Relaxed structures: amorphous Si42Al23Zr23B12 oxide

A learned potential made each cell by melting and quenching, and DFT then relaxed it at 0 K.

A cell of the glass, with its volume free (Al8B4O64Si15Zr8), relaxed in r2SCAN+rVV10:
99
Lattice="11.212 0 0 0 11.212 0 0 0 11.212" pbc="T T T"
Al 10.05 0.534 0.025
O 7.723 5.816 0.107
Zr 5.995 8.407 0.102
O 2.803 4.551 0.678
O 6.228 9.915 1.239
O 6.083 4.035 1.362
Al 6.063 0.387 1.49
O 0.428 8.163 1.519
O 5.898 7.135 1.644
O 9.788 1.023 1.669
O 2.942 2.377 1.7
O 4.561 0.699 2.288
Al 3.132 4.185 2.372
O 7.258 1.3 2.528
B 3.435 1.353 2.481
Si 8.788 0.68 2.849
O 3.796 5.858 2.822
Si 5.302 6.577 2.985
Zr 6.667 3.415 3.105
Si 0.748 8.192 3.064
O 8.651 10.288 3.103
O 8.363 4.103 3.409
O 4.424 3.436 3.483
O 1.73 3.969 3.524
O 1.947 9.223 3.535
O 2.593 1.072 3.579
O 6.312 5.537 3.71
O 1.325 6.734 3.676
O 10.671 8.663 3.877
O 4.802 7.717 4.074
Si 9.224 9.275 4.25
O 9.302 1.326 4.262
O 10.246 5.723 4.415
Zr 8.356 5.989 4.388
Al 2.022 10.766 4.361
Al 1.588 2.372 4.495
Al 0.585 5.032 4.499
O 8.245 8.027 4.454
Zr 3.138 6.907 4.622
O 0.607 0.642 4.804
Si 4.277 3.675 5.07
O 0.211 3.291 5.281
Si 10.235 0.562 5.367
O 5.826 3.217 5.524
O 3.879 5.199 5.501
O 9.637 10.279 5.508
O 2.997 2.804 5.659
O 2.885 10.449 5.825
O 1.386 5.522 6.1
O 7.853 5.488 6.215
O 2.272 7.937 6.347
O 10.248 1.438 6.735
Si 10.915 2.928 6.815
B 5.946 3.472 6.917
Si 2.275 9.544 6.973
Si 1.485 6.72 7.215
O 9.774 3.936 7.341
O 0.783 9.908 7.378
O 7.224 3.378 7.53
O 4.813 3.816 7.524
Zr 2.758 4.074 7.484
Si 8.347 4.681 7.485
O 1.031 3.03 7.719
O 0.181 7.266 7.883
O 2.644 6.07 8.168
Al 10.939 8.9 8.342
O 9.301 9.242 8.347
O 3.185 9.331 8.283
O 5.461 1.416 8.656
O 8.386 5.633 8.766
O 7.732 0.006 8.92
Zr 7.318 1.884 9.297
O 2.875 3.92 9.47
Si 8.385 9.847 9.511
Si 3.533 9.355 9.846
O 7.319 8.683 9.934
Si 4.865 0.75 9.988
O 0.332 9.124 10.04
O 4.841 10.31 10.027
O 6.974 3.598 10.206
O 3.39 1.266 10.324
O 9.403 1.97 10.282
Si 8.986 5.74 10.29
Zr 3.217 5.857 10.318
O 4.099 7.946 10.403
O 9.775 4.349 10.516
B 10.206 3.083 10.589
O 5.228 5.616 10.586
O 9.923 6.981 10.573
B 1.056 10.197 10.596
O 1.57 6.72 10.679
O 2.385 9.936 10.798
O 0.535 0.163 10.937
O 9.139 10.343 10.858
Zr 2.229 2.733 10.988
O 0.272 2.841 10.989
O 6.058 1.131 11.076
Al 0.198 7.645 11.106
Si 6.459 4.772 11.166

A cell of the glass, with its volume free (Al8B4O64Si15Zr8), relaxed in r2SCAN+rVV10:
99
Lattice="10.9258 0 0 0 10.9258 0 0 0 10.9258" pbc="T T T"
O 10.191 0.978 0.054
Si 10.22 10.263 0.105
O 5.909 10.046 0.215
O 7.673 1.414 0.379
O 4.048 2.579 0.745
O 8.789 9.717 0.685
Al 9.185 4.646 0.771
O 1.952 7.257 0.821
Si 6.321 4.513 1.096
Zr 1.073 5.406 1.147
O 0.403 9.691 1.123
Al 6.878 0.112 1.169
O 7.699 5.336 1.288
O 4.858 5.063 1.598
O 10.45 3.879 1.685
O 6.541 3.196 2.039
Zr 3.791 8.082 2.001
B 8.512 9.241 1.984
Al 3.787 3.673 2.071
O 2.067 3.948 2.178
O 2.838 9.799 2.156
Si 1.302 10.175 2.401
O 1.006 0.825 2.497
O 9.137 8.214 2.548
O 5.871 0.708 2.558
O 7.557 10.017 2.583
O 0.223 6.204 2.759
Zr 0.425 2.609 2.988
Si 5.929 2.22 3.149
O 5.25 8.706 3.086
O 2.906 6.924 3.43
O 4.405 2.726 3.53
Al 6.041 10.115 3.747
Zr 10.497 7.632 3.841
O 0.855 9.345 3.774
O 9.542 2.4 3.875
O 6.89 2.213 4.438
O 1.76 2.546 4.51
O 4.846 0.049 4.847
Si 2.49 6.482 4.913
Si 8.373 2.613 4.968
O 1.907 5.055 5.156
Zr 3.404 1.483 5.326
O 9.553 8.73 5.377
O 6.923 9.649 5.424
O 2.172 0.082 5.511
O 8.237 4.161 5.527
O 9.997 6.19 5.495
O 1.279 7.545 5.459
Al 1.719 9.343 5.602
Al 1.383 3.613 5.838
O 3.798 6.557 5.887
O 10.646 3.656 6.125
O 8.625 1.646 6.231
Si 9.547 4.794 6.223
O 3.461 8.896 6.213
Si 8.247 9.111 6.214
B 4.226 7.735 6.35
Zr 5.176 10.174 6.811
O 5.471 7.935 6.883
O 2.251 2.699 7.048
O 4.453 1.247 7.108
Zr 10.472 7.425 7.135
O 0.579 9.331 7.078
O 8.148 7.758 7.186
O 8.681 10.227 7.306
Si 8.191 0.82 7.517
O 6.579 0.646 7.705
O 9.531 5.332 7.8
O 6.104 2.985 7.851
Al 6.64 7.196 8.024
B 5.526 1.682 8.063
O 0.797 0.754 8.18
O 6.397 5.512 8.168
Si 1.468 2.208 8.417
O 0.773 6.979 8.527
Si 0.797 10.108 8.517
O 4.79 9.746 8.706
O 8.805 1.45 8.833
O 0.435 3.352 8.807
O 3.632 6.286 8.824
Si 5.888 4.208 8.879
Al 10.208 4.515 9.242
O 2.074 9.467 9.24
O 4.172 3.999 9.272
O 5.102 1.566 9.433
B 3.322 5.15 9.473
O 6.533 7.998 9.534
O 10.453 9.738 9.509
O 2.481 1.989 9.649
Zr 2.356 7.564 9.814
Si 5.399 9.03 10.034
Si 3.942 2.415 10.112
O 9.081 3.461 10.316
O 2.3 5.067 10.344
Si 8.899 1.821 10.392
O 6.346 4.102 10.429
O 10.36 5.564 10.679
O 4.192 8.174 10.817

A cell of the glass, with its volume free (Al8B4O62Si14Zr8), relaxed in r2SCAN+rVV10:
96
Lattice="10.9907 0 0 0 10.9907 0 0 0 10.9907" pbc="T T T"
O 2.179 2.978 0.006
O 7.013 3.17 0.35
Si 2.862 4.342 0.464
Si 5.99 0.495 0.665
O 5.11 10.11 0.741
O 4.437 4.013 0.939
O 7.995 5.387 0.969
O 6.937 7.866 0.98
Al 0.516 5.847 1.335
O 4.018 7.549 1.273
O 0.179 10.006 1.371
Si 1.683 10.675 1.36
O 1.136 7.537 1.476
O 1.932 4.952 1.636
O 9.475 8.175 1.847
Si 2.631 7.883 2.027
O 6.315 1.142 2.101
O 2.595 9.519 2.116
Zr 8.244 6.649 2.386
Zr 5.578 8.346 2.389
O 1.73 0.883 2.455
O 10.264 5.649 2.633
O 6.566 6.907 3.293
Zr 10.807 9.065 3.299
O 6.659 9.856 3.34
Si 6.778 0.499 3.491
O 2.761 7.34 3.537
B 1.8 0.548 3.774
O 8.15 1.128 4.003
Si 10.607 5.936 4.244
O 0.291 7.394 4.268
O 9.234 9.405 4.323
O 0.954 10.547 4.331
O 4.82 8.419 4.499
O 5.586 0.59 4.583
O 2.653 1.162 4.609
O 10.484 1.591 4.553
B 9.088 1.871 4.67
O 0.337 4.682 4.906
O 9.088 6.185 4.885
Si 3.556 7.432 4.941
Al 5.764 9.765 5.234
O 3.971 5.91 5.288
O 8.92 3.012 5.397
Al 10.701 3.174 5.42
Al 4.103 0.895 5.464
Al 0.361 0.442 5.95
Si 8.858 9.603 5.93
O 7.261 9.748 6.065
O 2.798 8.038 6.219
O 4.336 10.276 6.23
O 9.795 10.802 6.429
Si 8.902 6.654 6.507
O 0.789 2.302 6.557
Si 4.086 5.023 6.626
O 9.31 8.203 6.64
O 4.471 1.981 6.687
O 5.524 4.281 6.674
O 2.768 4.117 6.842
O 7.393 6.395 6.998
O 1.536 10.669 7.054
O 9.892 5.785 7.456
Zr 2.969 9.539 7.538
Si 1.793 3.09 7.625
O 4.362 6.019 7.929
Zr 6.4 5.196 8.191
Zr 4.851 1.646 8.499
O 0.789 3.958 8.548
O 2.6 2.051 8.585
O 6.745 1.082 8.697
O 4.14 10.76 8.902
O 8.961 0.376 9.12
Zr 10.292 4.967 9.243
O 8.079 4.649 9.349
O 5.308 3.598 9.385
O 3.539 8.308 9.41
B 10.27 0.146 9.47
B 7.696 0.564 9.521
O 0.119 1.184 9.591
Al 4.076 6.629 9.576
O 6.256 9.005 9.613
O 10.648 9.799 9.677
O 5.954 6.511 9.873
Al 1.723 1.586 10.099
O 8.596 7.71 10.065
Al 4.658 9.546 10.052
O 3.036 5.489 10.316
Si 6.997 7.783 10.318
O 10.886 6.323 10.682
O 2.251 0.128 10.942
O 7.377 0.282 10.861
O 5.026 1.609 10.912
O 9.774 3.771 10.877
Si 8.22 4.164 10.943
Si 5.437 3.215 10.97
Zr 10.321 8.384 10.963

A cell of the glass, with its volume free (Al8B4O64Si15Zr8), relaxed in r2SCAN+rVV10:
99
Lattice="11.0348 0 0 0 11.0348 0 0 0 11.0348" pbc="T T T"
Si 3.478 1.472 0.001
O 2.098 2.294 0.313
O 3.119 6.401 0.259
O 6.49 10.207 0.691
O 1.029 4.713 0.991
O 8.548 7.732 0.99
O 6.516 6.024 1.219
Si 7.375 0.482 1.273
O 10.177 2.013 1.317
O 3.984 0.743 1.361
Si 1.832 3.396 1.449
O 1.199 7.355 1.509
Si 1.251 8.985 1.462
Zr 4.858 9.15 1.894
Si 7.473 7.014 1.972
O 10.883 9.627 1.953
O 6.474 1.465 2.149
O 3.21 3.99 2.145
O 8.532 10.873 2.189
Zr 2.804 6.171 2.29
O 2.55 9.424 2.413
O 4.315 7.391 2.453
Al 4.876 1.258 2.79
O 6.729 8.246 2.781
O 1.203 2.767 2.856
Al 10.487 2.312 2.977
Si 9.733 10.181 2.954
O 8.29 6.321 3.218
O 5.095 10.536 3.43
O 10.527 0.496 3.719
O 9.594 3.519 3.791
Al 2.662 3.259 3.945
O 9.108 9.144 3.997
O 4.007 2.079 4.059
Al 9.41 5.186 4.109
O 10.915 6.018 4.1
O 2.143 7.394 4.06
O 1.879 0.465 4.164
O 2.344 5.02 4.187
Al 2.268 9.134 4.165
B 0.681 10.917 4.264
O 0.636 9.618 4.633
Zr 7.775 7.84 4.673
B 4.93 10.112 4.74
Si 1.303 6.174 4.78
O 3.669 9.712 5.115
O 5.868 7.472 5.318
O 2.005 2.746 5.577
O 8.621 5.977 5.604
O 5.989 10.23 5.604
Zr 2.832 0.844 5.944
O 7.125 3.871 6.071
O 1.321 6.306 6.35
O 8.271 8.6 6.575
Si 7.721 5.201 6.718
B 1.562 3.285 6.826
Si 5.509 7.209 6.858
O 1.339 0.466 7.015
B 9.159 9.382 7.033
O 4.297 0.24 7.199
Si 5.553 10.299 7.213
O 8.734 1.641 7.322
O 0.339 2.952 7.294
O 4.113 6.543 7.314
Al 7.462 2.762 7.399
Al 2.525 5.711 7.407
O 6.723 6.266 7.431
O 10.037 10.158 7.446
O 2.512 4.005 7.461
O 5.494 8.672 7.68
Zr 10.571 1.174 7.842
O 8.528 4.457 7.991
O 6.013 2.787 8.315
O 6.579 10.731 8.382
O 3.014 8.762 8.892
O 2.193 6.241 9.01
O 10.807 5.186 9.343
Si 9.306 4.7 9.435
O 4.967 5.089 9.603
Zr 3.986 7.038 9.638
O 8.387 8.731 9.615
Si 5.556 3.503 9.675
O 10.48 1.108 9.816
Zr 6.556 9.348 9.823
O 3.184 0.308 9.935
O 6.04 7.383 10.039
O 8.441 6.032 10.071
Si 2.938 9.762 10.122
O 9.296 3.354 10.264
O 10.642 7.618 10.419
O 4.529 2.527 10.455
O 6.852 3.94 10.524
Al 6.551 5.672 10.545
Si 9.072 7.567 10.504
Zr 0.991 6.179 10.587
Si 9.548 1.882 10.888
O 8.094 1.11 11.002
O 4.271 9.106 10.95
O 1.616 9.542 11.03

A cell of the glass, with its volume free (Al8B4O62Si14Zr8), relaxed in r2SCAN+rVV10:
96
Lattice="11.0054 0 0 0 11.0054 0 0 0 11.0054" pbc="T T T"
Si 10.484 7.642 0.034
Si 4.267 6.108 0.139
Al 6.687 4.795 0.27
O 2.583 6.018 0.311
O 7.583 6.286 0.283
Zr 2.767 8.476 0.492
Si 5.624 9.979 0.601
O 1.218 3.809 0.679
O 8.539 2.147 0.821
O 10.972 6.224 0.751
Zr 8.698 0.228 0.929
O 9.248 8.261 0.994
O 6.603 8.714 0.957
O 4.073 9.919 0.996
Si 1.291 5.36 1.117
O 10.649 0.089 1.214
Si 7.731 7.586 1.172
O 6.463 0.156 1.369
Zr 2.636 2.681 1.467
O 4.878 6.175 1.663
O 6.775 4.099 1.943
O 1.617 9.633 2.131
Si 0.753 10.994 2.34
O 3.002 7.649 2.419
O 1.76 1.22 2.453
O 4.026 3.759 2.52
O 1.758 5.315 2.71
O 7.561 7.13 2.737
Si 5.609 3.479 2.963
O 8.357 0.114 3.064
Al 6.58 0.404 3.139
O 5.733 1.921 3.251
Si 2.034 8.582 3.332
Zr 4.006 5.891 3.437
O 9.937 5.171 3.62
Zr 8.022 5.077 3.682
O 0.733 7.804 3.809
O 6.053 9.759 3.783
O 0.038 10.735 3.814
O 5.655 4.676 4.095
Al 6.986 8.075 4.127
Al 9.351 10.388 4.284
O 7.932 3.235 4.448
O 2.943 9.355 4.372
Zr 0.68 5.908 4.5
O 5.345 7.274 4.465
O 8.758 8.777 4.628
O 0.271 2.381 4.797
O 2.743 6.284 5.09
O 7.856 6.59 5.172
O 6.787 0.48 5.281
Al 0.38 0.718 5.352
Si 5.821 10.182 5.404
O 9.614 0.421 5.706
O 10.453 6.75 5.797
Si 9.085 7.538 5.75
B 5.443 7.553 5.835
Zr 8.16 1.936 5.852
Si 2.886 9.891 5.918
O 1.781 0.017 5.968
O 6.34 8.709 5.973
O 4.405 10.553 6.027
Si 0.132 3.15 6.19
O 1.015 4.489 6.254
O 9.575 3.365 6.606
Al 3.106 6.964 6.809
O 4.861 6.965 6.828
O 2.662 8.646 6.864
O 8.929 8.224 7.179
O 0.651 1.993 7.257
O 7.268 2.489 7.555
O 6.912 0.182 7.984
B 6.418 1.515 8.107
B 1.756 1.951 8.088
Al 1.475 4.747 8.066
O 2.463 6.087 8.101
O 8.136 5.952 8.313
O 2.372 3.192 8.45
Zr 9.051 4.148 8.51
O 2.42 0.907 8.584
O 5.241 1.847 8.613
Si 8.506 7.496 8.58
O 10.868 4.708 8.71
O 7.294 8.512 8.992
Si 7.071 10.101 9.211
Al 3.667 1.986 9.255
O 9.473 2.453 9.624
O 9.766 7.519 9.604
O 5.676 10.259 10.018
O 8.299 10.609 10.133
O 7.762 3.82 10.291
O 5.096 4.898 10.507
O 4.251 7.593 10.503
B 8.616 2.757 10.612
O 0.842 8.487 10.896
O 3.597 2.06 10.975

A cell of the glass, with its volume free (Al8B4O64Si15Zr8), relaxed in r2SCAN+rVV10:
99
Lattice="10.8829 0 0 0 10.8829 0 0 0 10.8829" pbc="T T T"
O 5.561 5.245 0.017
Si 2.153 2.412 0.306
Si 7.158 5.28 0.337
O 7.64 10.209 0.385
Zr 9.606 3.11 0.601
O 7.743 3.858 0.715
O 1.321 9.325 0.86
O 1.353 5.888 1.008
O 3.949 7.107 1.109
Al 2.112 7.614 1.059
O 6.085 1.446 1.171
O 3.447 2.761 1.197
O 0.891 2.964 1.21
Si 6.704 0.021 1.514
Al 4.918 2.403 1.93
O 7.033 6.051 1.85
O 5.544 9.813 1.892
Al 0.88 4.522 2.084
O 10.026 4.383 2.34
Zr 5.623 7.94 2.379
Al 1.436 9.973 2.482
O 2 8.242 2.801
O 2.757 0.163 2.894
O 7.621 0.172 2.86
O 5.634 3.761 3.041
Si 6.689 5.128 3.215
O 10.877 10.44 3.297
O 4.375 1.775 3.623
B 3.034 1.095 3.809
O 1.245 4.18 3.771
O 2.911 6.08 3.783
O 5.773 6.268 3.881
O 6.964 8.68 3.91
O 9.785 1.919 4.012
O 7.928 4.562 3.983
O 4.288 8.292 4.03
Si 2.778 7.662 4.106
Si 7.384 10.23 4.222
Si 10.146 0.404 4.428
Zr 9.822 4.013 4.384
Si 4.975 3.073 4.517
Si 2.42 4.836 4.701
O 2.292 1.532 4.821
O 3.704 3.912 4.924
O 8.806 10.437 5.039
O 6.234 0.046 5.12
O 10.211 5.833 5.328
O 1.91 7.942 5.404
O 6.047 2.978 5.643
Zr 5.757 7.578 5.613
O 0.074 0.329 5.904
O 10.848 3.048 6.115
O 1.838 5.233 6.117
O 7.392 6.771 6.102
Al 1.21 1.732 6.157
Al 9.046 6.675 6.336
B 5.715 10.529 6.337
O 8.628 3.637 6.437
O 10.019 8.202 6.436
O 4.434 6.487 6.581
Zr 0.856 6.825 6.7
B 9.688 2.868 6.839
O 5.981 9.259 6.794
O 4.943 0.542 6.995
Al 6.922 3.521 7.079
Zr 9.692 9.984 7.279
O 2.069 2.154 7.554
O 9.622 1.848 7.749
O 6.177 4.91 7.804
O 3.641 4.312 7.925
Si 4.699 5.516 7.857
O 9.635 6.117 7.922
O 1.557 8.265 8.047
O 7.136 2.401 8.39
O 8.082 10.809 8.374
Si 4.412 0.472 8.542
Si 2.991 2.99 8.544
O 3.088 10.461 8.615
Si 8.376 1.505 8.801
O 1.537 6.06 8.819
O 8.502 8.308 8.757
O 10.829 10.315 8.751
O 4.18 1.991 9.049
B 1.9 7.381 9.008
O 4.402 6.58 9.109
Si 9.138 6.885 9.278
O 5.499 10.615 9.472
Zr 6.974 9.388 9.648
Zr 1.594 10.011 9.785
O 2.171 3.425 9.896
O 7.967 6.101 10.111
O 10.33 4.311 10.224
O 10.401 7.081 10.245
O 2.364 7.899 10.173
O 8.978 1.643 10.285
Al 0.549 5.645 10.251
Si 4.87 6.712 10.64
O 1.85 0.901 10.766
O 5.999 7.885 10.858
